Relaxed structures: Cmcm TaB(010) on P213 CoSi(110)

8 cells of TaB(010) on 3 of CoSi(110), with [001] along [1-10]; the film is strained by +0.3% and −1.8% in the plane and +0.5% along its normal. The learned potential PET-MAD placed the film on the substrate, for up to three pairs of terminations. DFT then relaxed up to 6 Å on each side of the interface, with the rest of the substrate held and the rest of the film rigid, and the same atoms of each slab alone.

The interface (48 B, 48 Co, 48 Si and 48 Ta atoms), relaxed in r2SCAN+rVV10:
192
Lattice="0 6.1884 0 -13.1276 0 0 0 0 38.4" pbc="T T F"
Si -10.477 6.063 6.96
Si -6.101 6.063 6.96
Si -1.725 6.063 6.96
Si -11.388 3.649 7.518
Si -7.012 3.649 7.518
Si -2.636 3.649 7.518
Co -12.643 5.526 7.534
Co -8.267 5.526 7.534
Co -3.891 5.526 7.534
Co -9.238 3.165 8.177
Co -4.862 3.165 8.177
Co -0.487 3.165 8.177
Co -11.382 1.526 8.348
Co -7.006 1.526 8.348
Co -2.63 1.526 8.348
Si -9.153 1.011 8.853
Si -4.778 1.011 8.853
Si -0.402 1.011 8.853
Co -10.476 5.308 9.095
Co -6.1 5.308 9.095
Co -1.724 5.308 9.095
Si -12.718 4.651 9.606
Si -8.342 4.651 9.606
Si -3.966 4.651 9.606
Si -10.533 3.07 9.97
Si -6.157 3.07 9.97
Si -1.781 3.07 9.97
Si -11.351 0.593 10.542
Si -6.975 0.593 10.542
Si -2.599 0.593 10.542
Co -12.662 2.43 10.566
Co -8.286 2.43 10.566
Co -3.91 2.43 10.566
Co -9.218 0.003 11.214
Co -4.842 0.003 11.214
Co -0.466 0.003 11.214
Co -11.401 4.641 11.462
Co -7.025 4.641 11.462
Co -2.65 4.641 11.462
Co -10.476 2.203 12.101
Co -6.1 2.203 12.101
Co -1.724 2.203 12.101
Si -9.162 4.063 12.088
Si -4.786 4.063 12.088
Si -0.41 4.063 12.088
Si -12.718 1.547 12.665
Si -8.342 1.547 12.665
Si -3.966 1.547 12.665
Si -10.53 0 13.053
Si -6.154 0 13.053
Si -1.778 0 13.053
Si -11.377 3.671 13.64
Si -6.982 3.68 13.63
Co -8.294 5.548 13.638
Si -2.592 3.674 13.669
Co -12.681 5.534 13.669
Co -3.907 5.537 13.656
Co -9.224 3.101 14.242
Co -4.822 3.097 14.253
Co -0.473 3.105 14.309
Co -11.42 1.539 14.518
Co -2.647 1.538 14.539
Co -7.027 1.552 14.502
Si -9.179 0.972 15.162
Si -4.78 0.963 15.184
Si -0.431 0.967 15.199
Co -10.493 5.292 15.19
Co -6.095 5.301 15.185
Co -1.742 5.298 15.261
Si -3.982 4.639 15.795
Si -8.339 4.659 15.759
Si -12.71 4.654 15.852
Si -6.163 3.141 16.054
Si -10.562 3.164 16.092
Si -1.797 3.06 16.218
Co -8.3 2.475 16.571
Si -11.332 0.491 16.744
Si -7.011 0.513 16.738
Co -3.924 2.411 16.672
Co -12.673 2.46 16.672
Si -2.618 0.544 16.911
Co -9.159 0.013 17.415
Co -0.435 0.029 17.432
Co -4.879 0.006 17.461
Co -7.002 4.602 17.652
Co -2.808 4.593 17.695
Co -11.476 4.57 17.896
Co -10.352 2.166 18.024
Co -6.28 2.18 18.009
Si -9.083 4.15 18.287
Si -0.642 4.177 18.265
Co -1.695 2.138 18.39
Si -4.896 4.241 18.546
Si -12.307 1.547 18.691
Si -4.368 1.711 18.749
Si -8.332 1.689 18.79
Ta -10.017 0.028 20.131
Ta -6.569 0.046 20.064
Ta -6.673 3.184 20.25
Ta -3.273 6.182 20.216
Ta -3.201 3.191 20.335
Ta -0.111 6.111 20.278
Ta -9.992 3.127 20.392
Ta -0.049 3.134 20.464
B -4.976 4.697 21.041
B -8.294 1.582 21.05
B -4.961 1.595 21.068
B -1.685 1.552 21.146
B -8.292 4.705 21.085
B -11.567 1.55 21.19
B -11.563 4.68 21.18
B -1.689 4.679 21.22
B -8.281 0.038 21.977
B -4.977 0.044 21.98
B -4.978 3.136 22.011
B -11.567 0.022 22.096
B -1.702 0.033 22.134
B -8.279 3.145 22.064
B -11.551 3.118 22.186
B -1.7 3.118 22.169
Ta -9.904 1.561 22.848
Ta -6.629 1.574 22.785
Ta -3.356 1.574 22.835
Ta -6.629 4.697 22.802
Ta -0.066 1.554 22.882
Ta -9.898 4.695 22.855
Ta -3.36 4.69 22.854
Ta -0.066 4.676 22.913
Ta -11.544 0.032 24.707
Ta -8.26 0.038 24.682
Ta -4.996 0.037 24.676
Ta -1.715 0.031 24.705
Ta -11.543 3.124 24.703
Ta -8.261 3.128 24.671
Ta -4.996 3.128 24.671
Ta -1.712 3.125 24.7
B -9.911 1.58 25.433
B -6.629 1.58 25.433
B -3.347 1.58 25.433
B -0.065 1.58 25.433
B -9.911 4.674 25.433
B -6.629 4.674 25.433
B -3.347 4.674 25.433
B -0.065 4.674 25.433
B -9.91 0.033 26.466
B -6.628 0.033 26.466
B -3.346 0.033 26.466
B -0.065 0.033 26.466
B -9.91 3.127 26.466
B -6.628 3.127 26.466
B -3.346 3.127 26.466
B -0.065 3.127 26.466
Ta -11.551 1.581 27.203
Ta -8.269 1.581 27.203
Ta -4.987 1.581 27.203
Ta -1.705 1.581 27.203
Ta -11.551 4.675 27.203
Ta -8.269 4.675 27.203
Ta -4.987 4.675 27.203
Ta -1.705 4.675 27.203
Ta -9.909 0.032 29.017
Ta -6.627 0.032 29.017
Ta -3.345 0.032 29.017
Ta -0.063 0.032 29.017
Ta -9.909 3.126 29.017
Ta -6.627 3.126 29.017
Ta -3.345 3.126 29.017
Ta -0.063 3.126 29.017
B -11.551 1.581 29.785
B -8.269 1.581 29.785
B -4.987 1.581 29.785
B -1.705 1.581 29.785
B -11.551 4.675 29.785
B -8.269 4.675 29.785
B -4.987 4.675 29.785
B -1.705 4.675 29.785
B -11.551 0.033 30.75
B -8.269 0.033 30.75
B -4.987 0.033 30.75
B -1.705 0.033 30.75
B -11.551 3.127 30.75
B -8.269 3.127 30.75
B -4.987 3.127 30.75
B -1.705 3.127 30.75
Ta -9.91 1.579 31.528
Ta -6.628 1.579 31.528
Ta -3.346 1.579 31.528
Ta -0.064 1.579 31.528
Ta -9.91 4.673 31.528
Ta -6.628 4.673 31.528
Ta -3.346 4.673 31.528
Ta -0.064 4.673 31.528

The strained slab of Cmcm TaB(010) alone (48 B and 48 Ta atoms), relaxed in r2SCAN+rVV10:
96
Lattice="0 6.1884 0 -13.1276 0 0 0 0 25.6" pbc="T T F"
Ta -9.928 0.03 7.177
Ta -6.644 0.03 7.177
Ta -3.364 0.029 7.177
Ta -0.08 0.032 7.177
Ta -9.928 3.125 7.178
Ta -6.644 3.124 7.178
Ta -3.364 3.126 7.178
Ta -0.08 3.122 7.178
B -11.568 1.577 7.953
B -8.286 1.577 7.951
B -5.004 1.577 7.952
B -1.722 1.577 7.951
B -11.568 4.671 7.952
B -8.286 4.671 7.951
B -5.004 4.671 7.953
B -1.722 4.671 7.951
B -11.568 0.03 8.905
B -8.286 0.03 8.903
B -5.004 0.03 8.905
B -1.722 0.03 8.903
B -11.568 3.124 8.905
B -8.286 3.124 8.903
B -5.004 3.124 8.905
B -1.722 3.124 8.903
Ta -9.927 1.577 9.694
Ta -6.645 1.577 9.694
Ta -3.363 1.577 9.693
Ta -0.081 1.577 9.694
Ta -9.927 4.671 9.694
Ta -6.645 4.671 9.694
Ta -3.363 4.671 9.694
Ta -0.081 4.671 9.693
Ta -11.568 0.03 11.551
Ta -8.286 0.03 11.551
Ta -5.004 0.03 11.551
Ta -1.722 0.03 11.551
Ta -11.568 3.124 11.551
Ta -8.286 3.124 11.551
Ta -5.004 3.124 11.551
Ta -1.722 3.124 11.551
B -9.927 1.577 12.287
B -6.645 1.577 12.287
B -3.363 1.577 12.287
B -0.081 1.577 12.287
B -9.927 4.671 12.287
B -6.645 4.671 12.287
B -3.363 4.671 12.287
B -0.081 4.671 12.287
B -9.927 0.03 13.319
B -6.645 0.03 13.319
B -3.363 0.03 13.319
B -0.081 0.03 13.319
B -9.927 3.124 13.319
B -6.645 3.124 13.319
B -3.363 3.124 13.319
B -0.081 3.124 13.319
Ta -11.567 1.578 14.056
Ta -8.285 1.578 14.056
Ta -5.003 1.578 14.056
Ta -1.721 1.578 14.056
Ta -11.567 4.672 14.056
Ta -8.285 4.672 14.056
Ta -5.003 4.672 14.056
Ta -1.721 4.672 14.056
Ta -9.925 0.029 15.871
Ta -6.643 0.029 15.871
Ta -3.361 0.029 15.871
Ta -0.08 0.029 15.871
Ta -9.925 3.123 15.871
Ta -6.643 3.123 15.871
Ta -3.361 3.123 15.871
Ta -0.08 3.123 15.871
B -11.567 1.578 16.639
B -8.285 1.578 16.639
B -5.003 1.578 16.639
B -1.722 1.578 16.639
B -11.567 4.672 16.639
B -8.285 4.672 16.639
B -5.003 4.672 16.639
B -1.722 4.672 16.639
B -11.567 0.03 17.604
B -8.286 0.03 17.604
B -5.004 0.03 17.604
B -1.722 0.03 17.604
B -11.567 3.124 17.604
B -8.286 3.124 17.604
B -5.004 3.124 17.604
B -1.722 3.124 17.604
Ta -9.926 1.576 18.382
Ta -6.644 1.576 18.382
Ta -3.362 1.576 18.382
Ta -0.081 1.576 18.382
Ta -9.926 4.67 18.382
Ta -6.644 4.67 18.382
Ta -3.362 4.67 18.382
Ta -0.081 4.67 18.382

The interface (48 B, 48 Co, 48 Si and 48 Ta atoms), relaxed in r2SCAN+rVV10:
192
Lattice="0 6.1884 0 -13.1276 0 0 0 0 38.4" pbc="T T F"
Si -10.477 6.063 6.912
Si -6.101 6.063 6.912
Si -1.725 6.063 6.912
Si -11.388 3.649 7.47
Si -7.012 3.649 7.47
Si -2.636 3.649 7.47
Co -12.643 5.526 7.486
Co -8.267 5.526 7.486
Co -3.891 5.526 7.486
Co -9.238 3.165 8.128
Co -4.862 3.165 8.128
Co -0.487 3.165 8.128
Co -11.382 1.526 8.299
Co -7.006 1.526 8.299
Co -2.63 1.526 8.299
Si -9.153 1.011 8.805
Si -4.778 1.011 8.805
Si -0.402 1.011 8.805
Co -10.476 5.308 9.046
Co -6.1 5.308 9.046
Co -1.724 5.308 9.046
Si -12.718 4.651 9.557
Si -8.342 4.651 9.557
Si -3.966 4.651 9.557
Si -10.533 3.07 9.921
Si -6.157 3.07 9.921
Si -1.781 3.07 9.921
Si -11.351 0.593 10.493
Si -6.975 0.593 10.493
Si -2.599 0.593 10.493
Co -12.662 2.43 10.517
Co -8.286 2.43 10.517
Co -3.91 2.43 10.517
Co -9.218 0.003 11.166
Co -4.842 0.003 11.166
Co -0.466 0.003 11.166
Co -11.401 4.641 11.413
Co -7.025 4.641 11.413
Co -2.65 4.641 11.413
Si -9.162 4.063 12.04
Si -4.786 4.063 12.04
Si -0.41 4.063 12.04
Co -10.476 2.203 12.052
Co -6.1 2.203 12.052
Co -1.724 2.203 12.052
Si -12.718 1.547 12.617
Si -8.342 1.547 12.617
Si -3.966 1.547 12.617
Si -10.53 0 13.004
Si -6.154 0 13.004
Si -1.778 0 13.004
Si -11.368 3.673 13.601
Si -6.982 3.676 13.592
Si -2.6 3.662 13.616
Co -12.671 5.538 13.607
Co -8.293 5.549 13.585
Co -3.909 5.533 13.594
Co -9.225 3.111 14.227
Co -4.836 3.091 14.232
Co -0.463 3.097 14.264
Co -11.408 1.549 14.486
Co -7.028 1.547 14.471
Co -2.645 1.529 14.496
Si -9.172 0.988 15.1
Si -4.786 0.956 15.116
Si -0.421 0.96 15.148
Co -10.493 5.297 15.135
Co -6.11 5.283 15.129
Co -1.748 5.267 15.165
Si -8.339 4.68 15.718
Si -3.948 4.648 15.754
Si -12.697 4.653 15.774
Si -6.181 3.108 16.079
Si -10.552 3.183 16.115
Si -1.777 3.089 16.157
Co -8.315 2.502 16.595
Co -3.926 2.462 16.608
Si -11.338 0.538 16.662
Si -6.991 0.559 16.674
Co -12.639 2.469 16.666
Si -2.599 0.487 16.762
Co -9.228 0.017 17.269
Co -0.425 6.149 17.303
Co -4.867 6.167 17.293
Co -7.035 4.653 17.631
Co -2.747 4.572 17.789
Co -11.479 4.692 17.895
Co -1.66 2.016 18.214
Co -6.143 2.142 18.155
Si -4.927 4.072 18.218
Co -10.447 2.437 18.269
Si -0.554 4.122 18.4
Si -9.102 4.277 18.371
Si -12.464 1.406 18.591
Si -8.418 1.566 18.562
Si -3.945 1.588 18.591
B -7.273 4.497 19.826
B -3.885 4.537 19.931
B -10.545 4.559 19.906
B -10.517 1.417 20.036
Ta -5.602 6.103 20.035
B -7.18 1.542 20.056
B -0.682 1.458 20.061
B -0.664 4.549 20.338
B -3.95 1.405 20.453
Ta -2.305 3.036 20.486
Ta -8.837 6.074 20.516
Ta -2.279 6.099 20.455
Ta -12.125 3.036 20.552
Ta -5.521 3.015 20.611
Ta -12.173 6.053 20.607
Ta -8.931 2.994 20.673
Ta -10.503 1.454 22.427
Ta -7.207 1.461 22.412
Ta -0.656 1.475 22.436
Ta -10.501 4.561 22.417
Ta -7.205 4.58 22.359
Ta -3.946 4.587 22.405
Ta -3.944 1.462 22.541
Ta -0.656 4.567 22.523
B -5.58 3.026 23.145
B -8.856 6.108 23.135
B -12.143 3.008 23.154
B -8.843 3.015 23.155
B -2.303 3.023 23.163
B -12.14 6.114 23.159
B -5.579 6.109 23.23
B -2.296 6.115 23.152
B -12.14 1.47 24.229
B -8.846 1.465 24.208
B -12.122 4.559 24.247
B -8.846 4.567 24.195
B -5.58 4.568 24.207
B -2.318 4.563 24.239
B -5.596 1.466 24.253
B -2.283 1.47 24.255
Ta -7.215 3.022 24.949
Ta -10.488 3.014 24.961
Ta -3.947 3.023 24.972
Ta -0.652 3.016 24.988
Ta -10.488 6.11 24.966
Ta -7.219 6.106 24.968
Ta -3.943 6.108 24.993
Ta -0.653 6.11 24.981
Ta -12.14 1.47 26.781
Ta -8.858 1.47 26.781
Ta -5.577 1.47 26.781
Ta -2.295 1.47 26.781
Ta -12.14 4.564 26.781
Ta -8.858 4.564 26.781
Ta -5.577 4.564 26.781
Ta -2.295 4.564 26.781
B -10.499 3.017 27.513
B -7.217 3.017 27.513
B -3.935 3.017 27.513
B -0.654 3.017 27.513
B -10.499 6.111 27.513
B -7.217 6.111 27.513
B -3.935 6.111 27.513
B -0.654 6.111 27.513
B -10.499 1.47 28.579
B -7.217 1.47 28.579
B -3.935 1.47 28.579
B -0.653 1.47 28.579
B -10.499 4.564 28.579
B -7.217 4.564 28.579
B -3.935 4.564 28.579
B -0.653 4.564 28.579
Ta -12.14 3.016 29.272
Ta -8.858 3.016 29.272
Ta -5.576 3.016 29.272
Ta -2.294 3.016 29.272
Ta -12.14 6.111 29.272
Ta -8.858 6.111 29.272
Ta -5.576 6.111 29.272
Ta -2.294 6.111 29.272
Ta -10.498 1.469 31.175
Ta -7.216 1.469 31.175
Ta -3.934 1.469 31.175
Ta -0.652 1.469 31.175
Ta -10.498 4.564 31.175
Ta -7.216 4.564 31.175
Ta -3.934 4.564 31.175
Ta -0.652 4.564 31.175
B -12.138 3.016 31.561
B -8.856 3.016 31.561
B -5.574 3.016 31.561
B -2.292 3.016 31.561
B -12.138 6.11 31.561
B -8.856 6.11 31.561
B -5.574 6.11 31.561
B -2.292 6.11 31.561

The strained slab of Cmcm TaB(010) alone (48 B and 48 Ta atoms), relaxed in r2SCAN+rVV10:
96
Lattice="0 6.1884 0 -13.1276 0 0 0 0 25.6" pbc="T T F"
B -10.545 1.451 7.041
B -7.263 1.451 7.04
B -3.981 1.451 7.041
B -0.699 1.451 7.04
B -10.545 4.545 7.04
B -7.263 4.545 7.041
B -3.981 4.545 7.04
B -0.699 4.545 7.041
Ta -12.186 2.998 7.474
Ta -8.904 2.998 7.474
Ta -5.622 2.998 7.474
Ta -2.34 2.998 7.474
Ta -12.186 6.092 7.474
Ta -8.904 6.092 7.474
Ta -5.622 6.092 7.474
Ta -2.34 6.092 7.474
Ta -10.545 1.451 9.39
Ta -7.263 1.451 9.39
Ta -3.981 1.451 9.39
Ta -0.699 1.451 9.39
Ta -10.545 4.545 9.39
Ta -7.263 4.545 9.39
Ta -3.981 4.545 9.39
Ta -0.699 4.545 9.39
B -12.186 2.998 10.07
B -8.904 2.998 10.07
B -5.622 2.998 10.07
B -2.34 2.998 10.07
B -12.186 6.092 10.07
B -8.904 6.092 10.07
B -5.622 6.092 10.07
B -2.34 6.092 10.07
B -12.186 1.451 11.164
B -8.904 1.451 11.164
B -5.622 1.451 11.164
B -2.34 1.451 11.164
B -12.186 4.545 11.164
B -8.904 4.545 11.164
B -5.622 4.545 11.164
B -2.341 4.545 11.164
Ta -10.545 2.998 11.905
Ta -7.263 2.998 11.905
Ta -3.981 2.998 11.905
Ta -0.699 2.998 11.905
Ta -10.545 6.092 11.905
Ta -7.263 6.092 11.905
Ta -3.981 6.092 11.905
Ta -0.699 6.092 11.905
Ta -12.186 1.451 13.71
Ta -8.904 1.451 13.71
Ta -5.622 1.451 13.71
Ta -2.341 1.451 13.71
Ta -12.186 4.545 13.71
Ta -8.904 4.545 13.71
Ta -5.622 4.545 13.71
Ta -2.341 4.545 13.71
B -10.545 2.998 14.442
B -7.263 2.998 14.442
B -3.981 2.998 14.442
B -0.699 2.998 14.442
B -10.545 6.092 14.442
B -7.263 6.092 14.442
B -3.981 6.092 14.442
B -0.699 6.092 14.442
B -10.545 1.45 15.508
B -7.263 1.45 15.508
B -3.981 1.45 15.508
B -0.699 1.45 15.508
B -10.545 4.545 15.508
B -7.263 4.545 15.508
B -3.981 4.545 15.508
B -0.699 4.545 15.508
Ta -12.185 2.997 16.2
Ta -8.903 2.997 16.2
Ta -5.622 2.997 16.2
Ta -2.34 2.997 16.2
Ta -12.185 6.091 16.2
Ta -8.903 6.091 16.2
Ta -5.622 6.091 16.2
Ta -2.34 6.091 16.2
Ta -10.543 1.45 18.104
Ta -7.261 1.45 18.104
Ta -3.98 1.45 18.104
Ta -0.698 1.45 18.104
Ta -10.543 4.544 18.104
Ta -7.261 4.544 18.104
Ta -3.98 4.544 18.104
Ta -0.698 4.544 18.104
B -12.183 2.997 18.49
B -8.902 2.997 18.49
B -5.62 2.997 18.49
B -2.338 2.997 18.49
B -12.183 6.091 18.49
B -8.902 6.091 18.49
B -5.62 6.091 18.49
B -2.338 6.091 18.49
